Relaxed structures from a DFT study of Ag at the Σ19 (331)[1-10] symmetric tilt grain boundary in fcc Cu

They can include metastable forms and reference structures, such as a clean host or a free molecule. Learned potentials proposed many of the starting structures, and made any amorphous part.

A periodic cell (AgCu223), relaxed in r2SCAN with the first 40 atoms held:
224
Lattice="10.1135 0 0 5.0567 11.0209 0 0 0 23.4153" pbc="T T T"
Cu 6.321 10.588 0.041
Cu 8.849 10.588 0.041
Cu 11.377 10.588 0.041
Cu 13.906 10.588 0.041
Cu 3.793 7.366 0.924
Cu 6.321 7.366 0.924
Cu 8.849 7.366 0.924
Cu 11.377 7.366 0.924
Cu 2.528 1.456 1.102
Cu 5.057 1.456 1.102
Cu 7.585 1.456 1.102
Cu 10.113 1.456 1.102
Cu 3.793 3.481 1.735
Cu 6.321 3.481 1.735
Cu 8.849 3.481 1.735
Cu 11.377 3.481 1.735
Cu 5.057 9.271 1.764
Cu 7.585 9.271 1.764
Cu 10.113 9.271 1.764
Cu 12.641 9.271 1.764
Cu 2.528 3.761 21.651
Cu 5.057 3.761 21.651
Cu 7.585 3.761 21.651
Cu 10.113 3.761 21.651
Cu 6.321 8.992 21.681
Cu 8.849 8.992 21.681
Cu 11.377 8.992 21.681
Cu 13.906 8.992 21.681
Cu 5.057 6.966 22.313
Cu 7.585 6.966 22.313
Cu 10.113 6.966 22.313
Cu 12.641 6.966 22.313
Cu 1.264 1.856 22.492
Cu 3.793 1.856 22.492
Cu 6.321 1.856 22.492
Cu 8.849 1.856 22.492
Cu 3.793 5.078 23.374
Cu 6.321 5.078 23.374
Cu 8.849 5.078 23.374
Cu 11.377 5.078 23.374
Cu 5.056 5.631 2.31
Cu 7.584 5.632 2.309
Cu 10.113 5.631 2.308
Cu 12.641 5.631 2.309
Cu 1.262 0.131 2.715
Cu 3.791 0.131 2.713
Cu 6.319 0.131 2.713
Cu 8.848 0.131 2.714
Cu 3.791 7.7 3.34
Cu 6.318 7.7 3.34
Cu 8.847 7.699 3.338
Cu 11.376 7.699 3.338
Cu 2.527 2.162 3.478
Cu 5.056 2.163 3.478
Cu 7.584 2.162 3.478
Cu 10.112 2.162 3.479
Cu 3.791 4.256 4.114
Cu 6.32 4.256 4.114
Cu 8.848 4.255 4.11
Cu 11.377 4.255 4.111
Cu 5.055 9.696 4.283
Cu 7.583 9.695 4.28
Cu 10.112 9.694 4.279
Cu 12.64 9.695 4.28
Cu 5.056 6.266 4.925
Cu 7.583 6.266 4.923
Cu 10.112 6.264 4.918
Cu 12.642 6.266 4.923
Cu 1.262 0.702 5.135
Cu 3.792 0.701 5.13
Cu 6.32 0.701 5.13
Cu 8.849 0.702 5.135
Cu 2.527 2.769 5.84
Cu 5.055 2.771 5.842
Cu 7.583 2.769 5.841
Cu 10.112 2.77 5.843
Cu 6.319 8.267 5.857
Cu 8.847 8.264 5.852
Cu 11.377 8.264 5.852
Cu 13.905 8.267 5.857
Cu 3.791 4.829 6.567
Cu 6.319 4.829 6.568
Cu 8.845 4.826 6.558
Cu 11.378 4.826 6.558
Cu 5.055 10.281 6.78
Cu 7.578 10.282 6.769
Cu 10.112 10.278 6.766
Cu 12.645 10.282 6.769
Cu 5.056 6.843 7.437
Cu 7.582 6.845 7.442
Cu 10.112 6.836 7.426
Cu 12.642 6.845 7.442
Cu 1.258 1.286 7.567
Cu 3.79 1.28 7.557
Cu 6.319 1.28 7.557
Cu 8.851 1.286 7.567
Cu 2.532 3.355 8.215
Cu 5.054 3.359 8.217
Cu 7.577 3.355 8.215
Cu 10.111 3.366 8.219
Cu 8.834 8.852 8.345
Cu 11.391 8.852 8.345
Cu 6.317 8.84 8.364
Cu 13.908 8.84 8.364
Cu 3.799 5.384 9.008
Cu 6.311 5.384 9.008
Cu 8.819 5.363 8.984
Cu 11.404 5.363 8.984
Cu 7.561 10.945 9.336
Cu 10.11 10.929 9.334
Cu 12.659 10.944 9.336
Cu 5.053 10.931 9.366
Cu 3.787 2.015 9.95
Cu 6.317 2.014 9.949
Cu 1.252 2.037 9.968
Cu 8.852 2.037 9.968
Cu 5.053 7.278 9.972
Cu 7.533 7.278 9.993
Cu 12.687 7.278 9.993
Ag 10.11 7.277 10.128
Cu 2.535 4.027 10.605
Cu 5.053 4.017 10.609
Cu 7.571 4.027 10.604
Cu 10.11 4.071 10.607
Cu 8.778 9.329 10.738
Cu 11.435 9.33 10.739
Cu 6.296 9.226 10.763
Cu 13.917 9.226 10.764
Cu 3.809 5.9 11.678
Cu 6.291 5.899 11.679
Cu 1.273 0.453 11.766
Cu 3.801 0.491 11.79
Cu 6.32 0.492 11.791
Cu 8.848 0.454 11.767
Cu 8.772 5.832 11.779
Cu 11.442 5.831 11.78
Cu 8.856 3.55 12.62
Cu 11.375 3.549 12.62
Cu 3.79 3.608 12.638
Cu 6.328 3.608 12.638
Cu 5.055 9.546 12.812
Cu 7.581 9.542 12.808
Cu 10.112 9.535 12.77
Cu 12.643 9.543 12.808
Cu 3.788 7.509 13.443
Cu 6.324 7.509 13.443
Cu 2.534 1.717 13.531
Cu 5.059 1.739 13.533
Cu 7.584 1.717 13.531
Cu 10.115 1.697 13.525
Cu 8.853 7.516 13.455
Cu 11.373 7.517 13.455
Cu 2.529 5.346 14.04
Cu 7.584 5.346 14.041
Cu 10.114 5.338 14.028
Cu 5.057 5.357 14.027
Cu 6.326 10.847 14.446
Cu 8.857 10.849 14.43
Cu 11.372 10.849 14.43
Cu 13.903 10.848 14.446
Cu 3.793 3.302 15.07
Cu 6.322 3.302 15.071
Cu 8.851 3.294 15.062
Cu 11.378 3.294 15.062
Cu 5.059 8.83 15.194
Cu 7.588 8.833 15.196
Cu 10.115 8.838 15.189
Cu 12.643 8.834 15.196
Cu 3.793 6.748 15.827
Cu 6.323 6.748 15.827
Cu 8.852 6.747 15.828
Cu 11.377 6.747 15.828
Cu 2.531 1.294 16.013
Cu 5.057 1.296 16.012
Cu 7.583 1.294 16.013
Cu 10.114 1.295 16.014
Cu 2.528 4.741 16.639
Cu 5.058 4.744 16.639
Cu 7.588 4.741 16.64
Cu 10.115 4.739 16.637
Cu 6.321 10.3 16.867
Cu 8.85 10.302 16.861
Cu 11.378 10.302 16.861
Cu 13.907 10.301 16.867
Cu 1.265 2.737 17.572
Cu 3.793 2.738 17.573
Cu 6.32 2.738 17.574
Cu 8.849 2.737 17.572
Cu 5.057 8.243 17.565
Cu 7.586 8.244 17.565
Cu 10.114 8.245 17.561
Cu 12.642 8.244 17.565
Cu 3.792 6.189 18.274
Cu 6.322 6.189 18.274
Cu 8.85 6.189 18.274
Cu 11.377 6.189 18.274
Cu 2.528 0.734 18.506
Cu 5.056 0.733 18.505
Cu 7.584 0.734 18.506
Cu 10.113 0.734 18.507
Cu 2.528 4.175 19.138
Cu 5.057 4.176 19.138
Cu 7.585 4.175 19.138
Cu 10.114 4.175 19.137
Cu 6.32 9.743 19.305
Cu 8.848 9.743 19.302
Cu 11.377 9.743 19.303
Cu 13.905 9.743 19.305
Cu 5.055 7.658 19.934
Cu 7.584 7.659 19.934
Cu 10.112 7.659 19.933
Cu 12.64 7.659 19.934
Cu 1.264 2.183 20.08
Cu 3.792 2.183 20.08
Cu 6.32 2.182 20.08
Cu 8.849 2.183 20.08
Cu 3.792 5.637 20.702
Cu 6.321 5.637 20.701
Cu 8.849 5.637 20.701
Cu 11.377 5.637 20.701
Cu 2.528 0.117 21.105
Cu 5.056 0.116 21.105
Cu 7.585 0.117 21.105
Cu 10.113 0.117 21.105

A periodic cell (AgCu223), relaxed in r2SCAN with the first 40 atoms held:
224
Lattice="10.1135 0 0 5.0567 11.0209 0 0 0 23.4153" pbc="T T T"
Cu 6.321 10.588 0.041
Cu 8.849 10.588 0.041
Cu 11.377 10.588 0.041
Cu 13.906 10.588 0.041
Cu 3.793 7.366 0.924
Cu 6.321 7.366 0.924
Cu 8.849 7.366 0.924
Cu 11.377 7.366 0.924
Cu 2.528 1.456 1.102
Cu 5.057 1.456 1.102
Cu 7.585 1.456 1.102
Cu 10.113 1.456 1.102
Cu 3.793 3.481 1.735
Cu 6.321 3.481 1.735
Cu 8.849 3.481 1.735
Cu 11.377 3.481 1.735
Cu 5.057 9.271 1.764
Cu 7.585 9.271 1.764
Cu 10.113 9.271 1.764
Cu 12.641 9.271 1.764
Cu 2.528 3.761 21.651
Cu 5.057 3.761 21.651
Cu 7.585 3.761 21.651
Cu 10.113 3.761 21.651
Cu 6.321 8.992 21.681
Cu 8.849 8.992 21.681
Cu 11.377 8.992 21.681
Cu 13.906 8.992 21.681
Cu 5.057 6.966 22.313
Cu 7.585 6.966 22.313
Cu 10.113 6.966 22.313
Cu 12.641 6.966 22.313
Cu 1.264 1.856 22.492
Cu 3.793 1.856 22.492
Cu 6.321 1.856 22.492
Cu 8.849 1.856 22.492
Cu 3.793 5.078 23.374
Cu 6.321 5.078 23.374
Cu 8.849 5.078 23.374
Cu 11.377 5.078 23.374
Cu 5.056 5.627 2.309
Cu 7.584 5.627 2.309
Cu 10.112 5.626 2.305
Cu 12.641 5.626 2.305
Cu 1.262 0.125 2.716
Cu 3.79 0.125 2.713
Cu 6.319 0.125 2.712
Cu 8.848 0.125 2.714
Cu 3.791 7.693 3.336
Cu 6.319 7.693 3.337
Cu 8.846 7.693 3.335
Cu 11.375 7.691 3.331
Cu 2.527 2.145 3.48
Cu 5.055 2.146 3.479
Cu 7.584 2.146 3.479
Cu 10.112 2.145 3.48
Cu 3.792 4.232 4.107
Cu 6.32 4.235 4.111
Cu 8.847 4.232 4.107
Cu 11.376 4.23 4.105
Cu 5.055 9.683 4.281
Cu 7.583 9.683 4.28
Cu 10.111 9.683 4.275
Cu 12.641 9.683 4.275
Cu 5.056 6.247 4.913
Cu 7.583 6.247 4.913
Cu 10.11 6.241 4.901
Cu 12.642 6.241 4.901
Cu 1.263 0.672 5.146
Cu 3.79 0.674 5.141
Cu 6.32 0.673 5.137
Cu 8.849 0.674 5.141
Cu 2.527 2.728 5.846
Cu 5.056 2.73 5.844
Cu 7.582 2.73 5.844
Cu 10.111 2.728 5.846
Cu 3.791 8.249 5.847
Cu 8.847 8.25 5.847
Cu 11.376 8.241 5.827
Cu 6.319 8.251 5.851
Cu 3.794 4.786 6.54
Cu 8.843 4.785 6.54
Cu 11.375 4.784 6.536
Cu 6.319 4.793 6.551
Cu 5.055 10.245 6.789
Cu 7.582 10.246 6.789
Cu 10.108 10.248 6.775
Cu 12.643 10.248 6.775
Cu 5.057 6.815 7.413
Cu 7.582 6.815 7.413
Cu 10.106 6.795 7.388
Cu 12.646 6.795 7.388
Cu 1.261 1.232 7.595
Cu 3.786 1.235 7.584
Cu 6.318 1.231 7.577
Cu 8.851 1.235 7.585
Cu 2.526 3.318 8.212
Cu 5.058 3.311 8.212
Cu 7.578 3.31 8.212
Cu 10.11 3.318 8.211
Cu 11.376 8.778 8.299
Cu 6.32 8.812 8.376
Cu 8.85 8.81 8.374
Cu 13.903 8.81 8.374
Cu 11.375 5.33 8.95
Cu 3.81 5.318 8.953
Cu 6.318 5.333 8.971
Cu 8.827 5.317 8.953
Cu 5.058 10.873 9.41
Cu 7.577 10.873 9.41
Cu 10.091 10.892 9.371
Cu 12.657 10.892 9.372
Cu 5.066 7.211 9.919
Cu 7.568 7.211 9.919
Cu 10.06 7.161 9.869
Cu 12.687 7.162 9.87
Cu 1.259 2.02 9.974
Cu 3.781 2.015 9.968
Cu 6.316 2 9.961
Cu 8.851 2.015 9.968
Cu 5.055 4.03 10.607
Cu 7.579 4.03 10.606
Cu 2.525 4.056 10.601
Cu 10.109 4.056 10.601
Cu 6.314 9.112 10.812
Cu 8.784 9.104 10.816
Ag 11.37 9.062 10.841
Cu 13.957 9.103 10.817
Cu 1.267 0.418 11.738
Cu 3.795 0.42 11.738
Cu 8.852 0.42 11.738
Cu 3.794 5.94 11.671
Cu 6.314 5.926 11.671
Cu 8.835 5.939 11.672
Cu 11.371 5.966 11.66
Cu 6.323 0.479 11.793
Cu 6.322 3.645 12.639
Cu 3.792 3.661 12.636
Cu 8.853 3.66 12.635
Cu 11.379 3.674 12.631
Cu 5.067 9.586 12.839
Cu 7.572 9.586 12.839
Cu 10.067 9.617 12.891
Cu 12.685 9.616 12.89
Cu 3.793 7.549 13.443
Cu 6.321 7.542 13.437
Cu 8.848 7.548 13.443
Cu 2.524 1.753 13.461
Cu 5.046 1.752 13.49
Cu 7.599 1.752 13.49
Cu 10.12 1.753 13.461
Cu 11.377 7.567 13.455
Cu 2.527 5.404 14.02
Cu 5.057 5.393 14.022
Cu 7.585 5.393 14.023
Cu 10.114 5.404 14.02
Cu 6.322 10.91 14.45
Cu 8.831 10.917 14.47
Cu 11.378 10.912 14.466
Cu 13.925 10.916 14.469
Cu 11.378 3.328 15.044
Cu 3.79 3.325 15.05
Cu 6.322 3.322 15.055
Cu 8.853 3.326 15.05
Cu 5.061 8.868 15.202
Cu 7.585 8.869 15.202
Cu 10.112 8.873 15.222
Cu 12.646 8.873 15.221
Cu 3.794 6.779 15.825
Cu 6.322 6.777 15.823
Cu 8.85 6.779 15.825
Cu 11.378 6.78 15.829
Cu 2.524 1.346 16.01
Cu 5.055 1.339 16.017
Cu 7.587 1.339 16.016
Cu 10.118 1.346 16.009
Cu 2.529 4.766 16.628
Cu 5.057 4.764 16.628
Cu 7.586 4.764 16.628
Cu 10.115 4.766 16.628
Cu 6.321 10.336 16.866
Cu 8.847 10.336 16.876
Cu 11.378 10.336 16.878
Cu 13.909 10.336 16.875
Cu 3.792 2.767 17.573
Cu 6.321 2.765 17.574
Cu 8.85 2.767 17.573
Cu 11.378 2.769 17.572
Cu 5.057 8.269 17.566
Cu 7.585 8.268 17.566
Cu 10.113 8.269 17.576
Cu 12.642 8.269 17.576
Cu 3.793 6.206 18.27
Cu 6.321 6.207 18.269
Cu 8.849 6.206 18.27
Cu 11.378 6.206 18.272
Cu 2.527 0.758 18.507
Cu 5.055 0.757 18.511
Cu 7.585 0.757 18.511
Cu 10.114 0.758 18.507
Cu 2.529 4.193 19.136
Cu 5.057 4.193 19.136
Cu 7.585 4.193 19.136
Cu 10.113 4.193 19.137
Cu 6.32 9.76 19.304
Cu 8.848 9.76 19.308
Cu 11.377 9.76 19.31
Cu 13.906 9.76 19.308
Cu 5.055 7.668 19.933
Cu 7.583 7.668 19.933
Cu 10.112 7.667 19.936
Cu 12.64 7.667 19.936
Cu 1.264 2.198 20.08
Cu 3.791 2.198 20.081
Cu 6.32 2.197 20.082
Cu 8.849 2.197 20.081
Cu 3.792 5.643 20.701
Cu 6.32 5.643 20.701
Cu 8.848 5.643 20.701
Cu 11.377 5.642 20.702
Cu 2.528 0.122 21.106
Cu 5.056 0.122 21.107
Cu 7.585 0.122 21.107
Cu 10.114 0.122 21.105

A periodic cell (AgCu223), relaxed in r2SCAN with the first 40 atoms held:
224
Lattice="10.1135 0 0 5.0567 11.0209 0 0 0 23.4153" pbc="T T T"
Cu 6.321 10.588 0.041
Cu 8.849 10.588 0.041
Cu 11.377 10.588 0.041
Cu 13.906 10.588 0.041
Cu 3.793 7.366 0.924
Cu 6.321 7.366 0.924
Cu 8.849 7.366 0.924
Cu 11.377 7.366 0.924
Cu 2.528 1.456 1.102
Cu 5.057 1.456 1.102
Cu 7.585 1.456 1.102
Cu 10.113 1.456 1.102
Cu 3.793 3.481 1.735
Cu 6.321 3.481 1.735
Cu 8.849 3.481 1.735
Cu 11.377 3.481 1.735
Cu 5.057 9.271 1.764
Cu 7.585 9.271 1.764
Cu 10.113 9.271 1.764
Cu 12.641 9.271 1.764
Cu 2.528 3.761 21.651
Cu 5.057 3.761 21.651
Cu 7.585 3.761 21.651
Cu 10.113 3.761 21.651
Cu 6.321 8.992 21.681
Cu 8.849 8.992 21.681
Cu 11.377 8.992 21.681
Cu 13.906 8.992 21.681
Cu 5.057 6.966 22.313
Cu 7.585 6.966 22.313
Cu 10.113 6.966 22.313
Cu 12.641 6.966 22.313
Cu 1.264 1.856 22.492
Cu 3.793 1.856 22.492
Cu 6.321 1.856 22.492
Cu 8.849 1.856 22.492
Cu 3.793 5.078 23.374
Cu 6.321 5.078 23.374
Cu 8.849 5.078 23.374
Cu 11.377 5.078 23.374
Cu 5.056 5.627 2.313
Cu 7.584 5.627 2.312
Cu 10.111 5.629 2.306
Cu 12.642 5.629 2.306
Cu 1.262 0.129 2.71
Cu 3.792 0.128 2.712
Cu 6.319 0.13 2.715
Cu 8.847 0.128 2.712
Cu 3.793 7.693 3.336
Cu 6.319 7.69 3.34
Cu 8.844 7.693 3.336
Cu 11.375 7.694 3.334
Cu 2.528 2.152 3.477
Cu 5.056 2.156 3.483
Cu 7.583 2.156 3.483
Cu 10.111 2.152 3.477
Cu 3.792 4.243 4.119
Cu 6.32 4.244 4.12
Cu 8.848 4.243 4.119
Cu 11.377 4.242 4.096
Cu 5.057 9.688 4.274
Cu 7.581 9.688 4.274
Cu 10.111 9.687 4.276
Cu 12.64 9.687 4.276
Cu 5.056 6.25 4.927
Cu 7.584 6.25 4.927
Cu 10.108 6.253 4.91
Cu 12.644 6.253 4.91
Cu 1.263 0.685 5.131
Cu 3.794 0.683 5.134
Cu 6.319 0.685 5.14
Cu 8.845 0.682 5.135
Cu 2.53 2.744 5.839
Cu 10.108 2.744 5.839
Cu 3.802 8.26 5.841
Cu 8.837 8.259 5.841
Cu 11.376 8.252 5.841
Cu 5.055 2.753 5.852
Cu 7.583 2.753 5.853
Cu 6.319 8.253 5.851
Cu 11.375 4.797 6.51
Cu 3.789 4.811 6.578
Cu 6.319 4.812 6.577
Cu 8.849 4.811 6.578
Cu 10.114 10.246 6.776
Cu 12.636 10.246 6.776
Cu 5.055 10.256 6.771
Cu 7.582 10.256 6.771
Cu 5.063 6.828 7.439
Cu 7.576 6.828 7.439
Cu 10.078 6.855 7.399
Cu 12.674 6.855 7.399
Cu 1.261 1.245 7.562
Cu 3.801 1.238 7.565
Cu 6.318 1.248 7.572
Cu 8.835 1.238 7.565
Cu 2.56 3.293 8.211
Cu 5.064 3.339 8.227
Cu 7.573 3.339 8.228
Cu 10.077 3.293 8.211
Cu 6.32 8.826 8.366
Cu 8.841 8.827 8.367
Cu 11.376 8.803 8.369
Cu 13.912 8.827 8.367
Cu 3.839 5.369 9.032
Cu 6.319 5.369 9.028
Cu 8.799 5.368 9.033
Ag 11.376 5.368 9.027
Cu 5.055 10.892 9.366
Cu 7.579 10.892 9.365
Cu 10.113 10.878 9.367
Cu 12.635 10.877 9.367
Cu 1.26 1.989 9.941
Cu 3.805 1.972 9.946
Cu 8.828 1.972 9.946
Cu 6.317 1.982 9.951
Cu 5.062 7.276 9.971
Cu 7.572 7.276 9.971
Cu 10.072 7.316 10.005
Cu 12.675 7.317 10.005
Cu 5.062 3.987 10.632
Cu 7.572 3.987 10.632
Cu 2.563 3.94 10.666
Cu 10.071 3.941 10.665
Cu 6.314 9.197 10.78
Cu 8.825 9.214 10.781
Cu 11.37 9.203 10.781
Cu 13.917 9.214 10.781
Cu 3.789 5.903 11.664
Cu 6.314 5.911 11.668
Cu 8.839 5.903 11.664
Cu 11.37 5.909 11.699
Cu 1.266 0.445 11.766
Cu 3.795 0.445 11.777
Cu 6.323 0.442 11.772
Cu 8.852 0.446 11.777
Cu 3.811 3.658 12.689
Cu 6.322 3.655 12.673
Cu 8.835 3.658 12.689
Cu 11.379 3.655 12.677
Cu 5.058 9.557 12.816
Cu 7.58 9.556 12.816
Cu 10.109 9.554 12.811
Cu 12.643 9.554 12.811
Cu 3.792 7.524 13.434
Cu 6.32 7.526 13.439
Cu 8.848 7.524 13.434
Cu 11.377 7.531 13.449
Cu 2.531 1.749 13.498
Cu 5.061 1.744 13.502
Cu 7.584 1.744 13.502
Cu 10.114 1.75 13.498
Cu 2.529 5.388 14.047
Cu 5.059 5.391 14.047
Cu 7.583 5.391 14.047
Cu 10.113 5.388 14.047
Cu 6.322 10.883 14.433
Cu 8.85 10.88 14.432
Cu 11.378 10.875 14.431
Cu 13.907 10.88 14.432
Cu 3.794 3.311 15.083
Cu 6.322 3.314 15.076
Cu 8.85 3.311 15.083
Cu 11.378 3.313 15.078
Cu 5.058 8.854 15.192
Cu 7.587 8.854 15.192
Cu 10.113 8.854 15.194
Cu 12.645 8.854 15.193
Cu 3.793 6.773 15.831
Cu 6.322 6.774 15.834
Cu 8.85 6.773 15.832
Cu 11.378 6.773 15.836
Cu 2.529 1.313 16.006
Cu 5.058 1.312 16.007
Cu 7.584 1.312 16.007
Cu 10.113 1.313 16.006
Cu 2.529 4.761 16.644
Cu 5.058 4.761 16.643
Cu 7.585 4.761 16.643
Cu 10.114 4.761 16.644
Cu 6.321 10.318 16.86
Cu 8.849 10.318 16.86
Cu 11.378 10.317 16.86
Cu 13.906 10.319 16.86
Cu 1.264 2.749 17.574
Cu 3.793 2.749 17.575
Cu 6.321 2.75 17.573
Cu 8.849 2.749 17.575
Cu 5.056 8.261 17.566
Cu 7.585 8.261 17.566
Cu 10.113 8.261 17.567
Cu 12.642 8.261 17.567
Cu 3.792 6.203 18.277
Cu 6.321 6.203 18.277
Cu 8.849 6.203 18.277
Cu 11.377 6.203 18.278
Cu 2.527 0.743 18.503
Cu 5.056 0.743 18.504
Cu 7.584 0.743 18.504
Cu 10.113 0.743 18.503
Cu 2.528 4.184 19.138
Cu 5.057 4.184 19.138
Cu 7.585 4.184 19.138
Cu 10.113 4.184 19.138
Cu 6.32 9.753 19.303
Cu 8.848 9.753 19.303
Cu 11.376 9.753 19.304
Cu 13.905 9.753 19.303
Cu 5.055 7.666 19.935
Cu 7.583 7.666 19.935
Cu 10.112 7.666 19.935
Cu 12.64 7.666 19.935
Cu 1.264 2.188 20.079
Cu 3.792 2.188 20.08
Cu 6.32 2.188 20.079
Cu 8.848 2.188 20.08
Cu 3.792 5.641 20.702
Cu 6.32 5.641 20.702
Cu 8.848 5.641 20.702
Cu 11.377 5.641 20.702
Cu 2.528 0.119 21.105
Cu 5.056 0.119 21.105
Cu 7.585 0.119 21.105
Cu 10.113 0.119 21.105

A slab (AgCu223), relaxed in r2SCAN with the first 40 atoms held:
224
Lattice="10.1135 0 0 5.0567 11.0209 0 0 0 35.09" pbc="T T F"
Cu 2.552 3.727 16.193
Cu 5.08 3.727 16.193
Cu 7.609 3.727 16.193
Cu 10.136 3.727 16.193
Cu 6.344 9.017 16.222
Cu 8.873 9.017 16.222
Cu 11.401 9.017 16.222
Cu 13.929 9.017 16.222
Cu 5.08 7.002 16.866
Cu 7.609 7.002 16.866
Cu 10.136 7.002 16.866
Cu 12.665 7.002 16.866
Cu 1.288 1.802 16.977
Cu 3.816 1.802 16.977
Cu 6.344 1.802 16.977
Cu 8.873 1.802 16.977
Cu 3.816 5.092 17.889
Cu 6.344 5.092 17.889
Cu 8.873 5.092 17.889
Cu 11.401 5.092 17.889
Cu 6.344 10.6 18.014
Cu 8.873 10.6 18.014
Cu 11.401 10.6 18.014
Cu 13.929 10.6 18.014
Cu 3.816 7.354 18.901
Cu 6.344 7.354 18.901
Cu 8.873 7.354 18.901
Cu 11.401 7.354 18.901
Cu 2.552 1.525 19.023
Cu 5.08 1.525 19.023
Cu 7.609 1.525 19.023
Cu 10.136 1.525 19.023
Cu 3.816 3.534 19.698
Cu 6.344 3.534 19.698
Cu 8.873 3.534 19.698
Cu 11.401 3.534 19.698
Cu 5.08 9.261 19.727
Cu 7.609 9.261 19.727
Cu 10.136 9.261 19.727
Cu 12.665 9.261 19.727
Ag 10.142 6.014 6.173
Cu 1.292 0.408 6.47
Cu 3.821 0.402 6.471
Cu 6.348 0.402 6.471
Cu 8.877 0.408 6.47
Cu 5.085 5.929 6.483
Cu 7.544 5.932 6.477
Cu 12.74 5.932 6.478
Cu 3.829 3.897 7.17
Cu 6.341 3.897 7.17
Cu 8.861 3.903 7.161
Cu 11.423 3.903 7.161
Cu 5.084 9.426 7.183
Cu 7.61 9.423 7.179
Cu 10.141 9.415 7.18
Cu 12.672 9.422 7.179
Cu 10.14 1.916 7.944
Cu 2.557 1.908 7.95
Cu 5.084 1.903 7.954
Cu 7.611 1.908 7.95
Cu 3.828 7.443 7.981
Cu 6.34 7.443 7.98
Cu 8.859 7.44 7.977
Cu 11.421 7.44 7.977
Cu 2.556 5.362 8.826
Cu 5.083 5.362 8.832
Cu 7.609 5.362 8.826
Cu 10.14 5.372 8.781
Cu 6.347 10.882 8.839
Cu 8.875 10.877 8.84
Cu 11.404 10.877 8.84
Cu 13.932 10.882 8.839
Cu 3.819 3.305 9.62
Cu 6.346 3.306 9.62
Cu 8.876 3.313 9.61
Cu 11.402 3.313 9.61
Cu 10.139 8.85 9.646
Cu 5.082 8.857 9.654
Cu 7.609 8.854 9.651
Cu 12.668 8.854 9.651
Cu 3.818 6.821 10.448
Cu 6.346 6.821 10.448
Cu 8.876 6.817 10.438
Cu 11.402 6.817 10.438
Cu 2.554 1.294 10.459
Cu 5.082 1.291 10.46
Cu 7.611 1.294 10.458
Cu 10.139 1.297 10.456
Cu 2.554 4.755 11.242
Cu 5.082 4.755 11.245
Cu 7.61 4.755 11.242
Cu 10.139 4.759 11.226
Cu 6.347 10.311 11.308
Cu 8.875 10.308 11.307
Cu 11.403 10.308 11.307
Cu 13.931 10.311 11.308
Cu 1.289 2.723 12.084
Cu 3.818 2.719 12.089
Cu 6.346 2.719 12.089
Cu 8.875 2.723 12.084
Cu 5.082 8.291 12.102
Cu 7.611 8.29 12.1
Cu 10.138 8.288 12.098
Cu 12.666 8.29 12.1
Cu 3.817 6.217 12.86
Cu 6.346 6.217 12.86
Cu 8.875 6.217 12.854
Cu 11.402 6.216 12.854
Cu 2.553 0.717 12.974
Cu 5.082 0.716 12.974
Cu 7.611 0.717 12.974
Cu 10.139 0.718 12.972
Cu 2.554 4.17 13.688
Cu 5.082 4.17 13.69
Cu 7.611 4.17 13.688
Cu 10.139 4.172 13.683
Cu 6.346 9.751 13.808
Cu 8.875 9.75 13.808
Cu 11.403 9.75 13.807
Cu 13.931 9.752 13.808
Cu 5.084 7.679 14.488
Cu 7.613 7.678 14.487
Cu 10.141 7.678 14.486
Cu 12.668 7.678 14.487
Cu 1.291 2.161 14.575
Cu 3.82 2.16 14.576
Cu 6.348 2.16 14.576
Cu 8.877 2.161 14.574
Cu 3.818 5.635 15.272
Cu 6.347 5.635 15.272
Cu 8.875 5.635 15.269
Cu 11.403 5.635 15.27
Cu 2.553 0.103 15.591
Cu 5.081 0.102 15.591
Cu 7.61 0.103 15.591
Cu 10.138 0.103 15.591
Cu 5.08 5.649 20.299
Cu 7.609 5.649 20.298
Cu 10.137 5.649 20.298
Cu 12.665 5.649 20.299
Cu 1.288 0.157 20.624
Cu 3.817 0.157 20.624
Cu 6.345 0.157 20.624
Cu 8.873 0.157 20.624
Cu 3.814 7.695 21.319
Cu 6.342 7.695 21.319
Cu 8.871 7.695 21.319
Cu 11.399 7.695 21.319
Cu 2.551 2.192 21.416
Cu 5.079 2.192 21.416
Cu 7.607 2.192 21.416
Cu 10.136 2.192 21.416
Cu 3.813 4.269 22.095
Cu 6.342 4.269 22.095
Cu 8.87 4.269 22.095
Cu 11.398 4.269 22.095
Cu 5.078 9.71 22.215
Cu 7.606 9.71 22.215
Cu 10.135 9.71 22.215
Cu 12.663 9.71 22.215
Cu 5.077 6.257 22.92
Cu 7.606 6.257 22.92
Cu 10.134 6.257 22.92
Cu 12.663 6.257 22.92
Cu 1.285 0.733 23.041
Cu 3.814 0.733 23.041
Cu 6.342 0.733 23.041
Cu 8.87 0.733 23.041
Cu 2.55 2.803 23.804
Cu 5.079 2.803 23.804
Cu 7.607 2.803 23.804
Cu 10.136 2.803 23.804
Cu 3.814 8.259 23.815
Cu 6.343 8.259 23.815
Cu 8.871 8.259 23.815
Cu 11.4 8.259 23.815
Cu 3.814 4.83 24.587
Cu 6.342 4.83 24.587
Cu 8.87 4.83 24.587
Cu 11.399 4.83 24.587
Cu 5.078 10.301 24.665
Cu 7.606 10.301 24.665
Cu 10.135 10.301 24.665
Cu 12.663 10.301 24.665
Cu 5.079 6.823 25.436
Cu 7.607 6.823 25.436
Cu 10.135 6.823 25.436
Cu 12.664 6.823 25.436
Cu 1.286 1.327 25.458
Cu 3.815 1.327 25.458
Cu 6.343 1.327 25.458
Cu 8.871 1.327 25.458
Cu 2.55 3.383 26.228
Cu 5.078 3.383 26.228
Cu 7.606 3.383 26.228
Cu 10.135 3.383 26.228
Cu 6.343 8.855 26.263
Cu 8.871 8.855 26.263
Cu 11.399 8.855 26.263
Cu 13.928 8.855 26.263
Cu 3.814 5.426 27.104
Cu 6.343 5.426 27.104
Cu 8.871 5.426 27.104
Cu 11.399 5.426 27.104
Cu 5.079 10.936 27.141
Cu 7.608 10.936 27.141
Cu 10.136 10.936 27.141
Cu 12.664 10.936 27.141
Cu 1.286 1.922 27.895
Cu 3.815 1.922 27.895
Cu 6.343 1.922 27.895
Cu 8.871 1.922 27.895
Cu 5.079 7.401 27.911
Cu 7.607 7.401 27.911
Cu 10.136 7.401 27.911
Cu 12.664 7.401 27.911
Cu 2.551 3.931 28.594
Cu 5.079 3.931 28.594
Cu 7.607 3.931 28.594
Cu 10.136 3.931 28.594
Cu 6.345 9.417 28.614
Cu 8.873 9.417 28.614
Cu 11.401 9.417 28.614
Cu 13.93 9.417 28.614
